Relaxed crystal structures

Li2Tl2SnTe4 (P42/mcm), relaxed in r2SCAN+rVV10:
{"group": "P4_2/mcm", "cell": {"a": 6.375, "c": 14.614}, "sites": [["Sn", "2b", 0, 0, 0.25], ["Li", "4e", 0, 0.5, 0.25], ["Tl", "4j", 0.2124, 0.2124, 0.5], ["Te", "8o", 0.2442, 0.2442, 0.1359]]}
